Relaxed structures from a DFT study of SiIN(CH3)2 adsorbed on Si-terminated ZrSi2(021) (axes c < a < b)

They can include metastable forms and reference structures, such as a clean host or a free molecule. Learned potentials proposed many of the starting structures, and made any amorphous part.

A slab (C2H6INSi37Zr18), relaxed in rev-vdW-DF2 with the first 30 atoms held:
65
Lattice="9.9472 0 0 -3.7619 9.2084 0 0 0 27.5" pbc="T T F"
Si 2.498 0.55 6
Si 4.559 3.619 6
Si 6.621 6.689 6
Si 7.399 1.712 6.352
Si -0.487 4.781 6.352
Si 1.575 7.851 6.352
Zr 9.669 0.187 7.045
Zr 1.783 3.256 7.045
Zr 3.845 6.326 7.045
Zr 4.782 1.242 7.301
Zr 6.844 4.311 7.301
Zr -1.041 7.381 7.301
Si -0.833 2.787 7.993
Si 1.229 5.856 7.993
Si 3.291 8.926 7.993
Si 2.007 0.879 8.345
Si 4.068 3.949 8.345
Si 6.13 7.018 8.345
Si 5.917 2.707 9.291
Si -1.969 5.777 9.291
Si 0.093 8.846 9.291
Si 8.756 0.8 9.642
Si 0.871 3.869 9.642
Si 2.932 6.939 9.642
Zr 3.141 2.345 10.335
Zr 5.202 5.414 10.335
Zr -2.683 8.484 10.335
Zr 6.14 0.33 10.591
Zr 8.202 3.4 10.591
Zr 0.316 6.469 10.591
Si 0.523 1.875 11.297
Si 2.573 4.968 11.258
Si 4.638 8.025 11.266
Si 5.401 3.076 11.647
Si -2.49 6.139 11.679
Si -0.446 9.18 11.682
Si 7.221 1.844 12.581
Si -0.664 4.893 12.574
Si 1.372 7.98 12.639
Si 4.285 6.005 12.947
Si 2.29 2.97 12.985
Si -3.562 9.039 13.022
Zr 4.574 1.423 13.595
Zr 6.6 4.467 13.643
Zr -1.303 7.484 13.738
Zr -0.412 2.498 13.849
Zr 3.739 8.64 13.821
Zr 1.659 5.559 13.867
Si 1.836 1.101 14.446
Si 3.888 4.112 14.524
Si 5.865 7.072 14.489
Si 7.024 1.957 14.927
Si -0.858 4.983 14.904
Si 1.323 8.131 15.018
Si 3.33 0.202 16.025
H -3.29 9.149 16.548
N -1.457 8.054 16.583
H 0.174 6.787 17.114
C -2.754 8.433 17.186
H 6.569 7.535 17.309
C -0.812 7.086 17.494
H -1.446 6.189 17.58
I 4.056 1.51 18.067
H -2.594 8.893 18.179
H -0.687 7.527 18.5

A slab (C2H6INSi37Zr18), relaxed in rev-vdW-DF2 with the first 30 atoms held:
65
Lattice="9.9472 0 0 -3.7619 9.2084 0 0 0 27.5" pbc="T T F"
Si 2.498 0.55 6
Si 4.559 3.619 6
Si 6.621 6.689 6
Si 7.399 1.712 6.352
Si -0.487 4.781 6.352
Si 1.575 7.851 6.352
Zr 9.669 0.187 7.045
Zr 1.783 3.256 7.045
Zr 3.845 6.326 7.045
Zr 4.782 1.242 7.301
Zr 6.844 4.311 7.301
Zr -1.041 7.381 7.301
Si -0.833 2.787 7.993
Si 1.229 5.856 7.993
Si 3.291 8.926 7.993
Si 2.007 0.879 8.345
Si 4.068 3.949 8.345
Si 6.13 7.018 8.345
Si 5.917 2.707 9.291
Si -1.969 5.777 9.291
Si 0.093 8.846 9.291
Si 8.756 0.8 9.642
Si 0.871 3.869 9.642
Si 2.932 6.939 9.642
Zr 3.141 2.345 10.335
Zr 5.202 5.414 10.335
Zr -2.683 8.484 10.335
Zr 6.14 0.33 10.591
Zr 8.202 3.4 10.591
Zr 0.316 6.469 10.591
Si 0.507 1.886 11.273
Si 2.562 4.951 11.28
Si 4.648 8.012 11.307
Si 5.398 3.036 11.648
Si -2.468 6.105 11.637
Si -0.404 9.207 11.632
Si 7.236 1.801 12.575
Si 1.408 7.968 12.587
Si -0.683 4.922 12.67
Si 2.238 2.943 12.973
Si 4.272 5.957 13.024
Si -3.57 9.116 13.03
Zr 4.544 1.402 13.636
Zr 6.591 4.418 13.583
Zr -1.26 7.589 13.584
Zr 3.712 8.627 13.831
Zr -0.402 2.491 13.868
Zr 1.652 5.559 13.87
Si 6.014 7.058 14.444
Si 1.836 1.042 14.531
Si 3.844 4.03 14.511
Si 7.011 1.939 14.908
Si 1.172 8.109 14.931
Si -0.916 4.955 15.089
Si -1.779 6.943 16.081
N 6.289 6.978 16.409
H -3.662 9.105 16.574
H 6.054 4.878 16.668
H 4.746 8.298 17.026
C 5.703 5.815 17.123
H 4.604 5.851 17.062
C 5.845 8.232 17.078
H 6.163 8.224 18.132
H 6.021 5.846 18.177
I -0.798 7.257 18.378

A slab (C2H6INSi37Zr18), relaxed in rev-vdW-DF2 with the first 30 atoms held:
65
Lattice="9.9472 0 0 -3.7619 9.2084 0 0 0 27.5" pbc="T T F"
Si 2.498 0.55 6
Si 4.559 3.619 6
Si 6.621 6.689 6
Si 7.399 1.712 6.352
Si -0.487 4.781 6.352
Si 1.575 7.851 6.352
Zr 9.669 0.187 7.045
Zr 1.783 3.256 7.045
Zr 3.845 6.326 7.045
Zr 4.782 1.242 7.301
Zr 6.844 4.311 7.301
Zr -1.041 7.381 7.301
Si -0.833 2.787 7.993
Si 1.229 5.856 7.993
Si 3.291 8.926 7.993
Si 2.007 0.879 8.345
Si 4.068 3.949 8.345
Si 6.13 7.018 8.345
Si 5.917 2.707 9.291
Si -1.969 5.777 9.291
Si 0.093 8.846 9.291
Si 8.756 0.8 9.642
Si 0.871 3.869 9.642
Si 2.932 6.939 9.642
Zr 3.141 2.345 10.335
Zr 5.202 5.414 10.335
Zr -2.683 8.484 10.335
Zr 6.14 0.33 10.591
Zr 8.202 3.4 10.591
Zr 0.316 6.469 10.591
Si 0.511 1.886 11.278
Si 2.571 4.953 11.278
Si 4.632 8.025 11.29
Si 5.416 3.044 11.654
Si -2.484 6.123 11.665
Si -0.408 9.182 11.654
Si 7.243 1.83 12.583
Si -0.655 4.894 12.575
Si 1.407 7.95 12.583
Si 2.258 2.938 12.924
Si 4.325 6.051 13.011
Si -3.605 9.055 13.011
Zr 4.6 1.365 13.63
Zr 6.615 4.464 13.655
Zr -1.269 7.535 13.655
Zr -0.386 2.514 13.828
Zr 1.65 5.545 13.829
Zr 3.72 8.637 13.88
Si 1.904 1.013 14.474
Si 3.905 3.993 14.475
Si 5.937 7.148 14.567
Si 7.053 1.973 14.927
Si -0.864 5.034 14.904
Si 1.203 8.072 14.927
Si 2.719 2.627 16.032
N 1.595 3.38 17.096
H 0.327 1.695 17.195
H 2.674 5.192 17.194
I 4.499 1.428 17.502
C 0.513 2.64 17.728
H -0.417 3.239 17.704
C 1.868 4.663 17.726
H 0.962 5.297 17.7
H 0.744 2.402 18.783
H 2.174 4.541 18.783

A slab (C2H6INSi37Zr18), relaxed in rev-vdW-DF2 with the first 30 atoms held:
65
Lattice="9.9472 0 0 -3.7619 9.2084 0 0 0 27.5" pbc="T T F"
Si 2.498 0.55 6
Si 4.559 3.619 6
Si 6.621 6.689 6
Si 7.399 1.712 6.352
Si -0.487 4.781 6.352
Si 1.575 7.851 6.352
Zr 9.669 0.187 7.045
Zr 1.783 3.256 7.045
Zr 3.845 6.326 7.045
Zr 4.782 1.242 7.301
Zr 6.844 4.311 7.301
Zr -1.041 7.381 7.301
Si -0.833 2.787 7.993
Si 1.229 5.856 7.993
Si 3.291 8.926 7.993
Si 2.007 0.879 8.345
Si 4.068 3.949 8.345
Si 6.13 7.018 8.345
Si 5.917 2.707 9.291
Si -1.969 5.777 9.291
Si 0.093 8.846 9.291
Si 8.756 0.8 9.642
Si 0.871 3.869 9.642
Si 2.932 6.939 9.642
Zr 3.141 2.345 10.335
Zr 5.202 5.414 10.335
Zr -2.683 8.484 10.335
Zr 6.14 0.33 10.591
Zr 8.202 3.4 10.591
Zr 0.316 6.469 10.591
Si 0.516 1.888 11.275
Si 2.586 4.944 11.302
Si 4.634 8.037 11.263
Si -2.474 6.143 11.639
Si 5.378 3.043 11.677
Si -0.421 9.2 11.668
Si 7.194 1.846 12.648
Si -0.652 4.907 12.578
Si 1.405 7.953 12.573
Si -3.623 9.075 12.932
Si 2.254 2.897 13.038
Si 4.346 6.038 12.985
Zr 6.638 4.505 13.583
Zr -1.293 7.54 13.633
Zr 4.515 1.338 13.696
Zr -0.397 2.502 13.837
Zr 1.651 5.565 13.86
Zr 3.71 8.634 13.873
Si 1.72 0.918 14.504
Si 3.9 4.169 14.475
Si 5.953 7.193 14.509
Si -0.864 5.039 14.916
Si 1.192 8.061 14.909
Si 7.096 1.978 15.043
Si 5.512 3.463 16.023
I 3.917 1.543 16.918
H 4.35 5.727 17.183
N 6.019 4.45 17.335
H 7.804 3.375 17.648
C 5.17 5.499 17.88
H 5.759 6.421 18.031
C 7.171 4.118 18.157
H 7.778 5.023 18.336
H 4.732 5.199 18.85
H 6.867 3.704 19.136

A slab (C2H6INSi37Zr18), relaxed in rev-vdW-DF2 with the first 30 atoms held:
65
Lattice="9.9472 0 0 -3.7619 9.2084 0 0 0 27.5" pbc="T T F"
Si 2.498 0.55 6
Si 4.559 3.619 6
Si 6.621 6.689 6
Si 7.399 1.712 6.352
Si -0.487 4.781 6.352
Si 1.575 7.851 6.352
Zr 9.669 0.187 7.045
Zr 1.783 3.256 7.045
Zr 3.845 6.326 7.045
Zr 4.782 1.242 7.301
Zr 6.844 4.311 7.301
Zr -1.041 7.381 7.301
Si -0.833 2.787 7.993
Si 1.229 5.856 7.993
Si 3.291 8.926 7.993
Si 2.007 0.879 8.345
Si 4.068 3.949 8.345
Si 6.13 7.018 8.345
Si 5.917 2.707 9.291
Si -1.969 5.777 9.291
Si 0.093 8.846 9.291
Si 8.756 0.8 9.642
Si 0.871 3.869 9.642
Si 2.932 6.939 9.642
Zr 3.141 2.345 10.335
Zr 5.202 5.414 10.335
Zr -2.683 8.484 10.335
Zr 6.14 0.33 10.591
Zr 8.202 3.4 10.591
Zr 0.316 6.469 10.591
Si 0.505 1.886 11.306
Si 2.574 4.953 11.28
Si 4.626 8.016 11.294
Si 5.431 3.049 11.65
Si -0.408 9.177 11.643
Si -2.478 6.104 11.654
Si 7.26 1.829 12.6
Si -0.646 4.869 12.573
Si 1.414 7.952 12.574
Si 2.252 2.94 12.93
Si 4.32 6.053 13.006
Si -3.618 9.037 13.019
Zr 4.604 1.369 13.589
Zr -1.271 7.51 13.616
Zr 6.622 4.465 13.671
Zr 1.648 5.564 13.818
Zr 3.712 8.633 13.884
Zr -0.368 2.505 13.957
Si 1.955 0.93 14.361
Si 3.857 3.975 14.526
Si 5.924 7.129 14.574
Si 7.018 1.972 14.936
Si -0.86 5.073 14.895
Si 1.18 8.091 14.908
Si 2.802 2.388 15.986
I 0.285 2.6 17.107
N 3.828 1.799 17.24
H 5.019 3.537 17.322
H -0.952 9.164 17.371
C 4.816 2.632 17.911
C 3.51 0.57 17.956
H 5.763 2.076 18.026
H 0.669 9.193 18.122
H 3.049 0.783 18.938
H 4.47 2.936 18.917
